Relaxed structures from a DFT study of interstitial H near the interface of SiO2 on the polar faces of 4H-SiC

They can include metastable forms and reference structures, such as a clean host or a free molecule. Learned potentials proposed many of the starting structures, and made any amorphous part.

A periodic cell (C91H9O63Si120, charge +1), relaxed in r2SCAN:
283
Lattice="11.0972 0 0 -0.4268 11.089 0 -0.8096 0.6209 25.9901" pbc="T T T"
C 4.062 4.633 0.499
C 4.932 1.633 0.642
C 3.173 7.622 0.621
C 7.962 1.037 0.728
C 0.973 5.298 0.719
C 6.16 6.86 0.693
C 8.279 9.023 0.696
C 2.319 10.556 0.749
C 10.853 0.108 0.755
C 1.887 2.379 0.751
C 10.015 3.047 0.777
C 7.034 3.887 0.769
C 9.185 6.062 0.807
C 0.185 8.285 0.795
C 5.305 9.812 0.775
Si 3.627 2.896 1.224
Si 2.756 5.85 1.159
Si 6.597 2.172 1.336
Si 5.74 5.127 1.283
Si 7.855 7.317 1.342
Si 4.88 8.081 1.322
Si 1.898 8.815 1.331
Si 7.035 10.317 1.257
Si 1.461 0.657 1.367
Si 0.607 3.575 1.371
Si 8.739 4.313 1.379
Si -0.223 6.581 1.424
Si 9.985 9.496 1.366
Si 4.035 11.039 1.351
Si 9.635 1.361 1.484
C 2.752 5.839 3.119
C 6.596 2.147 3.228
C 3.622 2.895 3.156
C 5.731 5.107 3.188
C 7.877 7.315 3.228
C 4.88 8.068 3.211
C 1.907 8.801 3.225
C 7.036 10.308 3.184
C 4.036 11.032 3.234
C 1.47 0.664 3.252
C 9.603 1.384 3.322
C 0.62 3.605 3.254
C 8.737 4.352 3.256
C -0.22 6.567 3.282
C 10.002 9.517 3.252
Si 6.173 0.425 3.849
Si 3.186 1.175 3.844
Si 5.312 3.383 3.831
Si 2.342 4.121 3.809
Si 7.44 5.59 3.844
Si 4.451 6.337 3.812
Si 1.499 7.068 3.838
Si 6.594 8.568 3.825
Si 0.211 1.891 3.908
Si 8.3 2.628 3.879
Si 10.447 4.839 3.88
Si 9.583 7.8 3.876
Si 3.609 9.303 3.852
Si 0.621 10.022 3.867
Si 8.727 10.747 3.886
C 6.172 0.414 5.748
C 5.315 3.377 5.739
C 2.345 4.12 5.728
C 7.444 5.592 5.742
C 4.457 6.339 5.723
C 1.495 7.069 5.742
C 6.593 8.562 5.731
C 3.186 1.169 5.754
C 0.202 1.893 5.788
C 8.299 2.628 5.766
C 10.444 4.844 5.764
C 9.586 7.804 5.765
C 3.61 9.3 5.755
C 0.623 10.026 5.769
C 8.725 10.752 5.773
Si 1.483 0.666 6.39
Si 9.58 1.393 6.377
Si 6.588 2.135 6.37
Si 3.615 2.889 6.376
Si 0.641 3.624 6.371
Si 8.729 4.357 6.364
Si 5.732 5.107 6.353
Si 2.765 5.838 6.367
Si -0.216 6.572 6.357
Si 7.866 7.324 6.355
Si 4.889 8.063 6.357
Si 1.909 8.794 6.373
Si 10.01 9.53 6.385
Si 7.017 10.275 6.386
Si 4.04 11.024 6.377
C 8.733 4.355 8.249
C 5.73 5.11 8.245
C -0.213 6.576 8.241
C 7.864 7.331 8.239
C 1.48 0.67 8.289
C 9.579 1.39 8.257
C 6.584 2.126 8.261
C 3.616 2.882 8.284
C 0.646 3.625 8.257
C 2.762 5.835 8.275
C 4.892 8.063 8.262
C 1.908 8.794 8.281
C 10.009 9.537 8.277
C 7.016 10.279 8.287
C 4.039 11.02 8.284
Si 10.04 3.105 8.849
Si 6.995 3.857 8.838
Si 9.161 6.11 8.823
Si 7.876 0.918 8.914
Si 4.887 1.652 8.935
Si 1.913 2.401 8.92
Si 4.039 4.603 8.912
Si 1.054 5.342 8.901
Si 6.167 6.829 8.887
Si 3.201 7.554 8.887
Si 0.184 8.296 8.87
Si 8.296 9.045 8.901
Si 5.313 9.783 8.916
Si 2.336 10.531 8.891
Si -0.664 11.267 8.903
C 10.052 3.095 10.716
C 6.986 3.849 10.695
C 9.16 6.118 10.678
C 7.88 0.924 10.832
C 1.911 2.405 10.836
C 4.043 4.604 10.826
C 1.054 5.341 10.819
C 6.165 6.833 10.795
C 3.204 7.552 10.815
C 0.167 8.285 10.782
C 8.298 9.047 10.805
C 5.314 9.784 10.83
C 2.327 10.516 10.8
C -0.668 11.275 10.804
C 4.881 1.649 10.876
Si 8.733 4.353 11.111
Si 1.876 8.751 11.23
Si 1.463 0.679 11.417
Si 5.775 5.092 11.399
Si 2.769 5.825 11.448
Si -0.265 6.545 11.396
Si 7.884 7.301 11.397
Si 10.005 9.554 11.408
Si 7.026 10.284 11.449
Si 9.586 1.43 11.461
Si 6.61 2.167 11.461
Si 3.603 2.899 11.509
Si 0.604 3.619 11.459
Si 4.911 8.068 11.475
Si 4.04 11 11.481
H 2.29 9.641 12.66
C 8.748 4.348 12.838
C 1.477 0.681 13.284
C 5.822 5.085 13.282
C -0.267 6.554 13.303
C 7.91 7.274 13.296
C 10.013 9.565 13.283
C 7.023 10.285 13.34
C 9.589 1.46 13.448
C 6.625 2.186 13.398
C 0.57 3.636 13.414
C 2.796 5.87 13.354
C 4.928 8.06 13.431
C 1.903 8.871 13.359
C 4.026 10.983 13.423
C 3.585 2.928 13.478
Si 7.643 5.443 13.816
Si 8.363 2.89 13.901
Si 10.203 4.799 13.868
Si 4.568 6.299 13.941
Si 1.445 7.068 13.864
Si 9.599 7.822 13.87
Si 6.182 0.442 13.984
Si 3.166 1.158 13.991
Si 0.228 1.892 14.013
Si 5.353 3.42 13.985
Si 6.681 8.531 13.982
Si 0.563 10.092 13.959
Si 8.722 10.79 13.953
Si 2.246 4.204 14.056
Si 3.642 9.234 14.145
C 8.728 4.419 15.167
H 1.326 7.298 15.298
O 9.548 7.957 15.498
O 6.051 0.428 15.596
O 2.96 1.024 15.618
O 5.511 3.636 15.614
O 4.785 6.171 15.569
O 6.997 8.564 15.613
O 0.642 10.24 15.591
O 8.735 10.524 15.581
O 0.446 1.692 15.673
O 1.974 4.518 15.661
O 3.357 8.966 15.728
Si 8.491 9.014 16.161
Si 1.532 0.577 16.271
H 8.709 4.46 16.253
Si 5.18 4.923 16.546
H 10.398 1.801 17.12
Si 2.38 5.143 17.116
O 2.41 6.763 17.097
Si 6.215 0.736 17.166
Si 3.076 8.242 17.183
O 7.443 1.77 17.323
O 3.862 4.581 17.414
O 6.266 5.299 17.671
O 8.756 8.963 17.724
O 4.877 1.442 17.761
O 4.535 8.143 17.847
O 1.661 0.439 17.864
O 6.065 10.383 17.865
O 10.006 1.529 17.961
O 2.084 9.12 18.104
O 1.485 4.578 18.334
Si 8.595 2.152 18.397
O 8.712 3.775 18.514
O 8.95 6.482 18.7
Si 5.577 9.057 18.672
Si 8.396 7.986 18.962
Si 1.474 10.344 18.982
O 6.784 8.065 19.073
Si 4.556 2.215 19.158
O 2.995 2.61 19.28
Si 5.887 5.041 19.272
O 5.498 3.481 19.401
Si 8.706 5.076 19.487
Si 1.879 3.704 19.663
O 0.052 10.037 19.664
O 8.147 1.449 19.784
H 4.831 5.926 19.752
O 4.847 9.563 20.003
O 7.234 5.231 20.146
O 0.53 2.989 20.204
O 2.501 10.68 20.205
O 4.968 1.17 20.31
O 9.057 8.584 20.293
O 9.812 4.868 20.636
Si 4.057 10.774 20.701
Si 10.087 9.701 20.838
O 2.432 4.662 20.876
Si 8.661 1.172 21.289
Si -0.514 3.603 21.299
O 9.241 10.99 21.323
O 9.517 2.483 21.728
O 1.05 6.71 21.749
O -0.225 9.04 22.089
O 7.346 0.941 22.222
Si 1.65 5.26 22.175
O 4.52 10.672 22.247
O 0.412 4.226 22.497
Si 0.195 7.643 22.761
Si 5.626 11.529 23.084
O 9.965 6.799 23.198
O 2.534 5.525 23.505
O 5.226 1.578 23.844
O 8.834 4.46 24.094
O 1.142 7.914 24.052
O 4.097 3.701 24.216
O 9.77 2.031 24.311
O 5.086 5.986 24.308
O 3.939 8.178 24.264
O 6.681 8.245 24.272
O 2.392 10.113 24.328
O 8.713 10.372 24.327
O 6.165 10.654 24.318
O 0.002 11.233 24.326
O 2.621 1.581 24.361
Si 9.591 5.877 24.465
Si 3.68 5.18 24.6
Si 4.07 2.208 24.748
Si 5.325 7.511 24.813
Si 2.445 8.558 24.761
Si 7.322 9.666 24.832
Si 1.501 11.315 24.895
Si 9.635 11.623 24.878
Si 8.801 3.12 25.037
O 7.45 2.136 25.32
O -0.092 5.66 25.28
O 8.551 6.765 25.349
H 0.996 3.012 25.646
H 6.258 4.499 25.664
H -0.645 8.858 25.69
H 4.461 10.441 25.673

A periodic cell (C91H9O63Si120, charge +1), relaxed in r2SCAN:
283
Lattice="11.0972 0 0 -0.4268 11.089 0 -0.8096 0.6209 25.9901" pbc="T T T"
C 4.057 4.645 0.496
C 4.927 1.644 0.641
C 3.167 7.635 0.618
C 7.957 1.05 0.727
C 0.968 5.311 0.718
C 6.155 6.873 0.691
C 8.274 9.036 0.696
C 2.314 10.57 0.749
C 10.847 0.121 0.755
C 1.882 2.392 0.75
C 10.009 3.061 0.776
C 7.029 3.899 0.768
C 9.18 6.076 0.806
C 0.18 8.299 0.794
C 5.299 9.826 0.776
Si 3.622 2.909 1.223
Si 2.751 5.863 1.157
Si 6.592 2.185 1.336
Si 5.735 5.14 1.282
Si 7.851 7.33 1.342
Si 4.874 8.095 1.321
Si 1.893 8.828 1.331
Si 7.03 10.331 1.258
Si 1.456 0.671 1.368
Si 0.601 3.589 1.371
Si 8.734 4.327 1.378
Si -0.228 6.595 1.424
Si 9.98 9.509 1.367
Si 4.029 11.053 1.352
Si 9.63 1.374 1.484
C 2.748 5.854 3.117
C 6.592 2.162 3.227
C 3.617 2.909 3.155
C 5.726 5.122 3.187
C 7.873 7.33 3.227
C 4.875 8.083 3.209
C 1.903 8.816 3.224
C 7.031 10.322 3.184
C 4.032 11.047 3.234
C 1.466 0.679 3.252
C 9.599 1.398 3.322
C 0.616 3.62 3.254
C 8.733 4.367 3.254
C -0.224 6.583 3.28
C 9.998 9.532 3.252
Si 6.168 0.44 3.849
Si 3.182 1.19 3.845
Si 5.307 3.398 3.83
Si 2.338 4.137 3.808
Si 7.436 5.605 3.843
Si 4.446 6.352 3.811
Si 1.494 7.083 3.839
Si 6.589 8.582 3.825
Si 0.208 1.906 3.909
Si 8.296 2.643 3.878
Si 10.443 4.855 3.879
Si 9.579 7.815 3.877
Si 3.604 9.318 3.853
Si 0.617 10.037 3.868
Si 8.723 10.761 3.887
C 6.168 0.43 5.748
C 5.312 3.393 5.737
C 2.341 4.138 5.727
C 7.441 5.608 5.74
C 4.452 6.355 5.722
C 1.491 7.086 5.741
C 6.588 8.578 5.731
C 3.183 1.185 5.755
C 0.2 1.909 5.788
C 8.296 2.644 5.763
C 10.442 4.862 5.763
C 9.583 7.82 5.765
C 3.606 9.316 5.755
C 0.62 10.042 5.769
C 8.722 10.767 5.773
Si 5.728 5.124 6.349
Si 1.48 0.681 6.393
Si 9.578 1.408 6.376
Si 6.585 2.151 6.365
Si 3.611 2.907 6.373
Si 0.638 3.641 6.37
Si 8.727 4.374 6.362
Si 2.76 5.857 6.369
Si -0.218 6.591 6.361
Si 7.862 7.34 6.353
Si 4.883 8.079 6.359
Si 1.906 8.811 6.378
Si 10.009 9.544 6.389
Si 7.013 10.29 6.385
Si 4.035 11.039 6.38
C 8.731 4.373 8.246
C 5.726 5.128 8.241
C -0.214 6.597 8.245
C 7.86 7.349 8.236
C 1.479 0.685 8.292
C 9.577 1.406 8.255
C 6.583 2.144 8.255
C 3.612 2.903 8.28
C 0.643 3.643 8.256
C 2.757 5.857 8.276
C 4.885 8.079 8.264
C 1.906 8.812 8.278
C 10.011 9.551 8.281
C 7.014 10.295 8.286
C 4.035 11.036 8.289
Si 10.038 3.122 8.845
Si 6.994 3.876 8.829
Si 9.16 6.13 8.82
Si 7.875 0.934 8.908
Si 4.885 1.674 8.924
Si 1.909 2.417 8.916
Si 4.033 4.626 8.907
Si 1.051 5.361 8.902
Si 6.163 6.847 8.881
Si 3.186 7.58 8.905
Si 0.196 8.316 8.894
Si 8.297 9.062 8.898
Si 5.31 9.797 8.912
Si 2.329 10.537 8.908
Si -0.665 11.282 8.903
C 10.049 3.112 10.712
C 6.988 3.87 10.685
C 9.156 6.14 10.673
C 7.88 0.939 10.828
C 1.909 2.426 10.831
C 4.038 4.632 10.824
C 1.048 5.358 10.821
C 6.163 6.848 10.791
C 3.189 7.58 10.826
C 0.193 8.312 10.795
C 8.297 9.064 10.802
C 5.311 9.795 10.835
C 2.327 10.536 10.814
C -0.666 11.291 10.803
C 4.885 1.679 10.862
Si 8.734 4.374 11.102
Si 1.472 0.694 11.409
Si 6.617 2.19 11.441
Si 5.773 5.108 11.385
Si -0.266 6.576 11.387
Si 7.88 7.32 11.39
Si 1.896 8.806 11.409
Si 10.014 9.562 11.399
Si 7.025 10.298 11.443
Si 4.029 11.025 11.434
Si 9.59 1.443 11.454
Si 3.599 2.928 11.489
Si 0.601 3.636 11.454
Si 2.757 5.856 11.451
Si 4.894 8.069 11.453
C 8.743 4.366 12.828
C 1.485 0.694 13.273
C 5.829 5.085 13.273
C -0.315 6.54 13.294
C 7.89 7.296 13.294
C 1.838 8.773 13.308
C 10.023 9.577 13.276
C 7.02 10.3 13.34
C 4.09 11.235 13.331
C 9.587 1.469 13.446
C 6.657 2.232 13.383
C 0.562 3.639 13.414
C 2.77 5.875 13.372
C 4.922 8.023 13.433
C 3.581 2.982 13.462
Si 7.645 5.459 13.812
Si 8.376 2.914 13.892
Si 10.191 4.805 13.86
Si 4.561 6.242 13.944
Si 1.358 7.027 13.914
Si 9.585 7.836 13.859
Si 0.613 10.069 13.909
Si 8.737 10.793 13.947
Si 6.251 0.522 13.969
Si 3.14 1.25 13.964
Si 0.227 1.888 14.009
Si 5.36 3.429 13.974
Si 6.668 8.55 13.994
Si 2.234 4.212 14.052
H 3.97 10.423 14.095
Si 3.43 8.78 14.155
C 8.726 4.431 15.16
H 1.232 7.101 15.367
O 9.537 7.96 15.49
O 6.04 0.427 15.572
O 2.983 1.02 15.585
O 5.523 3.613 15.606
O 4.755 6.123 15.577
O 6.986 8.578 15.621
O 0.694 10.216 15.55
O 8.737 10.529 15.579
O 0.458 1.668 15.668
O 1.975 4.46 15.669
O 3.248 8.732 15.741
Si 1.555 0.551 16.241
H 8.708 4.469 16.246
Si 8.49 9.02 16.158
Si 5.166 4.878 16.556
H 10.414 1.777 17.119
Si 2.362 5.031 17.144
Si 6.204 0.719 17.151
O 2.366 6.649 17.212
O 7.455 1.724 17.312
Si 3.016 8.123 17.265
O 3.858 4.496 17.424
O 4.879 1.45 17.744
O 6.247 5.27 17.68
O 8.757 8.962 17.721
O 6.008 10.352 17.844
O 1.269 11.487 17.834
O 4.5 8.1 17.871
O 10.02 1.52 17.964
O 2.036 9.054 18.133
O 1.462 4.435 18.338
Si 8.6 2.131 18.387
O 8.698 3.758 18.488
O 8.954 6.469 18.692
Si 5.56 9.024 18.669
O 6.782 8.041 19.042
Si 8.397 7.974 18.951
Si 1.467 10.323 18.98
Si 4.571 2.182 19.167
O 3.008 2.545 19.338
Si 5.89 5.013 19.286
O 5.501 3.454 19.428
Si 8.714 5.055 19.469
Si 1.871 3.622 19.701
O 0.039 10.06 19.664
O 8.149 1.438 19.777
H 4.835 5.897 19.771
O 4.855 9.512 20.02
O 7.248 5.211 20.142
O 2.512 10.651 20.188
O 5.011 1.111 20.282
O 0.532 2.907 20.261
O 9.05 8.58 20.282
O 9.835 4.834 20.6
Si 4.065 10.736 20.698
Si 10.076 9.7 20.834
O 2.407 4.63 20.879
Si 8.642 1.163 21.289
Si -0.524 3.575 21.314
O 9.225 10.982 21.328
O 9.481 2.48 21.741
O 1.045 6.698 21.745
O -0.225 9.034 22.075
O 7.323 0.928 22.211
Si 1.635 5.246 22.177
O 4.505 10.655 22.25
O 0.39 4.221 22.508
Si 0.195 7.641 22.755
Si 5.608 11.523 23.084
O 9.961 6.804 23.194
O 2.524 5.514 23.502
O 5.207 1.576 23.833
O 1.145 7.919 24.041
O 8.826 4.473 24.093
O 4.109 3.711 24.218
O 9.764 2.045 24.313
O 5.076 6.002 24.302
O 3.935 8.196 24.261
O 6.677 8.256 24.27
O 2.381 10.127 24.325
O 8.704 10.387 24.326
O 6.155 10.663 24.323
O -0.006 11.246 24.324
O 2.611 1.598 24.361
Si 9.585 5.888 24.465
Si 3.675 5.187 24.599
Si 4.065 2.217 24.748
Si 5.319 7.524 24.811
Si 2.44 8.572 24.758
Si 7.316 9.677 24.834
Si 1.493 11.33 24.895
Si 9.629 11.637 24.88
Si 8.793 3.134 25.038
O 7.441 2.152 25.319
O -0.097 5.674 25.278
O 8.547 6.779 25.347
H 0.991 3.024 25.645
H 6.251 4.508 25.663
H -0.649 8.873 25.688
H 4.455 10.457 25.674

A periodic cell (C91H9O63Si120, net moment 1 μB), relaxed in r2SCAN:
283
Lattice="11.0972 0 0 -0.4268 11.089 0 -0.8096 0.6209 25.9901" pbc="T T T"
C 4.059 4.64 0.498
C 4.927 1.639 0.638
C 3.169 7.629 0.62
C 7.957 1.045 0.725
C 1.883 2.386 0.748
C 0.969 5.305 0.718
C 6.155 6.868 0.692
C 8.273 9.031 0.693
C 2.314 10.563 0.748
C 10.848 0.115 0.753
C 10.01 3.055 0.774
C 7.029 3.893 0.767
C 9.18 6.07 0.805
C 0.18 8.292 0.792
C 5.3 9.82 0.773
Si 3.622 2.903 1.225
Si 2.751 5.857 1.162
Si 6.592 2.179 1.338
Si 5.735 5.134 1.286
Si 7.85 7.325 1.343
Si 4.875 8.089 1.325
Si 1.892 8.822 1.333
Si 7.029 10.325 1.259
Si 1.456 0.665 1.368
Si 0.603 3.582 1.372
Si 8.734 4.321 1.38
Si -0.229 6.589 1.425
Si 9.98 9.503 1.367
Si 4.03 11.047 1.352
Si 9.63 1.369 1.483
C 2.747 5.847 3.116
C 1.465 0.672 3.249
C 6.59 2.155 3.225
C 3.616 2.902 3.154
C 5.724 5.115 3.186
C 7.871 7.322 3.225
C 4.874 8.076 3.208
C 1.901 8.809 3.222
C 9.996 9.525 3.249
C 7.029 10.316 3.18
C 4.03 11.04 3.231
C 9.598 1.392 3.318
C 0.616 3.612 3.251
C 8.731 4.359 3.252
C -0.225 6.575 3.278
Si 3.181 1.182 3.848
Si 5.306 3.39 3.834
Si 2.337 4.129 3.812
Si 7.434 5.598 3.845
Si 4.445 6.345 3.815
Si 1.493 7.075 3.841
Si 6.587 8.575 3.828
Si 6.166 0.433 3.851
Si 0.206 1.899 3.91
Si 8.294 2.635 3.88
Si 10.441 4.846 3.88
Si 9.577 7.807 3.878
Si 3.603 9.31 3.856
Si 0.615 10.03 3.87
Si 8.721 10.755 3.887
C 6.164 0.421 5.745
C 5.309 3.385 5.736
C 2.339 4.129 5.726
C 7.437 5.599 5.737
C 4.45 6.348 5.721
C 1.489 7.077 5.737
C 6.585 8.57 5.728
C 3.18 1.177 5.752
C 0.197 1.9 5.785
C 8.292 2.635 5.76
C 10.438 4.85 5.757
C 9.579 7.811 5.759
C 3.603 9.308 5.752
C 0.616 10.034 5.764
C 8.717 10.76 5.767
Si 1.477 0.672 6.396
Si 9.574 1.399 6.378
Si 6.581 2.142 6.371
Si 3.609 2.897 6.381
Si 0.636 3.632 6.373
Si 8.723 4.364 6.364
Si 5.725 5.116 6.355
Si 2.759 5.848 6.375
Si -0.222 6.579 6.358
Si 7.859 7.331 6.355
Si 4.88 8.072 6.366
Si 1.902 8.802 6.381
Si 10.003 9.538 6.386
Si 7.009 10.283 6.389
Si 4.032 11.03 6.385
C 8.726 4.362 8.241
C 5.722 5.119 8.239
C -0.22 6.581 8.231
C 7.856 7.338 8.231
C 1.476 0.675 8.287
C 9.573 1.397 8.251
C 6.576 2.133 8.255
C 3.61 2.891 8.282
C 0.641 3.633 8.252
C 2.756 5.847 8.274
C 4.881 8.071 8.263
C 1.898 8.802 8.273
C 10 9.545 8.267
C 7.006 10.287 8.282
C 4.03 11.025 8.284
Si 10.036 3.112 8.846
Si 6.988 3.866 8.833
Si 9.155 6.118 8.82
Si 7.87 0.924 8.912
Si 4.878 1.656 8.94
Si 1.907 2.406 8.922
Si 4.03 4.614 8.917
Si 1.049 5.352 8.904
Si 6.159 6.839 8.89
Si 3.184 7.572 8.914
Si 0.178 8.303 8.876
Si 8.288 9.052 8.898
Si 5.303 9.79 8.926
Si 2.328 10.528 8.914
Si -0.668 11.272 8.902
C 10.049 3.102 10.708
C 6.98 3.859 10.684
C 9.152 6.122 10.668
C 7.876 0.932 10.823
C 1.906 2.414 10.83
C 4.035 4.616 10.826
C 1.049 5.348 10.815
C 6.159 6.841 10.79
C 3.18 7.578 10.824
C 0.153 8.291 10.751
C 8.284 9.053 10.793
C 5.306 9.79 10.836
C 2.32 10.522 10.807
C -0.67 11.28 10.796
C 4.877 1.651 10.871
Si 8.727 4.36 11.102
Si 1.471 0.679 11.413
Si 6.605 2.176 11.445
Si 5.768 5.103 11.396
Si -0.268 6.56 11.389
Si 7.879 7.307 11.393
Si 1.84 8.79 11.364
Si 9.998 9.55 11.388
Si 7.019 10.29 11.448
Si 9.587 1.434 11.452
Si 3.601 2.905 11.505
Si 0.603 3.628 11.456
Si 2.762 5.852 11.458
Si 4.891 8.07 11.482
Si 4.019 10.994 11.498
C 8.742 4.349 12.826
C 1.686 8.749 13.209
C 1.486 0.682 13.273
C 5.819 5.091 13.279
C -0.289 6.522 13.294
C 7.928 7.276 13.292
C 9.995 9.57 13.257
C 7.035 10.302 13.34
C 9.594 1.465 13.433
C 6.641 2.211 13.369
C 0.571 3.634 13.413
C 2.788 5.87 13.365
C 4.977 8.034 13.417
H 2.712 9.007 13.438
C 4.06 11.025 13.421
C 3.588 2.926 13.472
Si 7.644 5.448 13.806
Si 9.615 7.819 13.849
Si 8.366 2.894 13.882
Si 10.196 4.797 13.852
Si 4.559 6.306 13.937
Si 1.4 7.048 13.902
Si 0.579 10.061 13.886
Si 8.735 10.793 13.932
Si 6.212 0.486 13.975
Si 3.175 1.15 13.978
Si 0.236 1.884 13.999
Si 5.357 3.425 13.968
Si 2.254 4.202 14.048
Si 6.712 8.536 13.993
Si 4.249 9.411 14.463
C 8.726 4.414 15.153
H 1.261 7.137 15.35
O 9.61 7.966 15.483
O 0.663 10.217 15.533
O 6.091 0.623 15.588
O 2.97 1.016 15.61
O 5.518 3.635 15.603
O 4.781 6.169 15.573
O 7.073 8.535 15.625
O 8.763 10.537 15.568
O 0.444 1.671 15.663
O 1.998 4.486 15.667
O 3.246 8.925 15.687
Si 8.559 9.022 16.144
Si 1.535 0.543 16.228
H 8.708 4.453 16.239
Si 5.184 4.916 16.535
H 10.418 1.791 17.111
Si 2.396 5.121 17.112
O 2.438 6.739 17.135
Si 6.237 0.832 17.165
Si 3.056 8.236 17.169
O 7.466 1.853 17.363
O 3.879 4.561 17.425
O 6.274 5.285 17.666
O 8.83 8.993 17.713
O 4.896 1.515 17.782
O 4.54 8.21 17.795
O 6.071 10.449 17.815
O 1.234 11.498 17.829
O 10.038 1.567 17.972
O 2.065 9.086 18.12
O 1.489 4.569 18.332
Si 8.636 2.198 18.419
O 8.758 3.818 18.555
Si 5.593 9.115 18.611
O 8.973 6.527 18.726
Si 8.416 8.037 18.944
O 6.802 8.119 19.002
Si 1.477 10.34 18.965
Si 4.552 2.258 19.186
O 2.98 2.609 19.313
Si 5.884 5.081 19.268
O 5.464 3.537 19.473
Si 8.715 5.126 19.512
Si 1.868 3.714 19.671
H 4.844 6 19.72
O 0.062 10.062 19.681
O 8.181 1.479 19.798
O 4.886 9.608 19.963
O 7.232 5.28 20.144
O 0.508 3.023 20.221
O 2.52 10.686 20.177
O 4.971 1.201 20.326
O 9.031 8.647 20.295
O 9.802 4.92 20.683
Si 4.072 10.792 20.678
Si 10.089 9.735 20.846
O 2.425 4.678 20.88
Si 8.672 1.204 21.306
Si -0.524 3.643 21.322
O 9.269 11.034 21.353
O 9.505 2.526 21.755
O 1.05 6.728 21.754
O -0.235 9.052 22.094
O 7.349 0.957 22.225
Si 1.652 5.279 22.181
O 4.532 10.669 22.227
O 0.415 4.25 22.518
Si 0.188 7.657 22.764
Si 5.623 11.535 23.075
O 9.96 6.811 23.2
O 2.54 5.546 23.507
O 5.212 1.579 23.832
O 8.833 4.467 24.09
O 1.135 7.927 24.055
O 4.091 3.708 24.212
O 9.766 2.037 24.314
O 5.086 5.993 24.308
O 3.934 8.183 24.262
O 6.675 8.254 24.27
O 2.389 10.121 24.326
O 8.707 10.379 24.326
O 6.161 10.664 24.312
O -0.003 11.239 24.325
O 2.614 1.589 24.358
Si 9.588 5.885 24.465
Si 3.68 5.188 24.604
Si 4.065 2.214 24.746
Si 5.321 7.518 24.815
Si 2.441 8.567 24.763
Si 7.315 9.676 24.832
Si 1.497 11.322 24.896
Si 9.631 11.629 24.881
Si 8.797 3.129 25.037
O 7.443 2.148 25.316
O -0.096 5.671 25.277
O 8.543 6.769 25.346
H 0.992 3.018 25.643
H 6.251 4.502 25.663
H -0.649 8.867 25.687
H 4.456 10.451 25.671
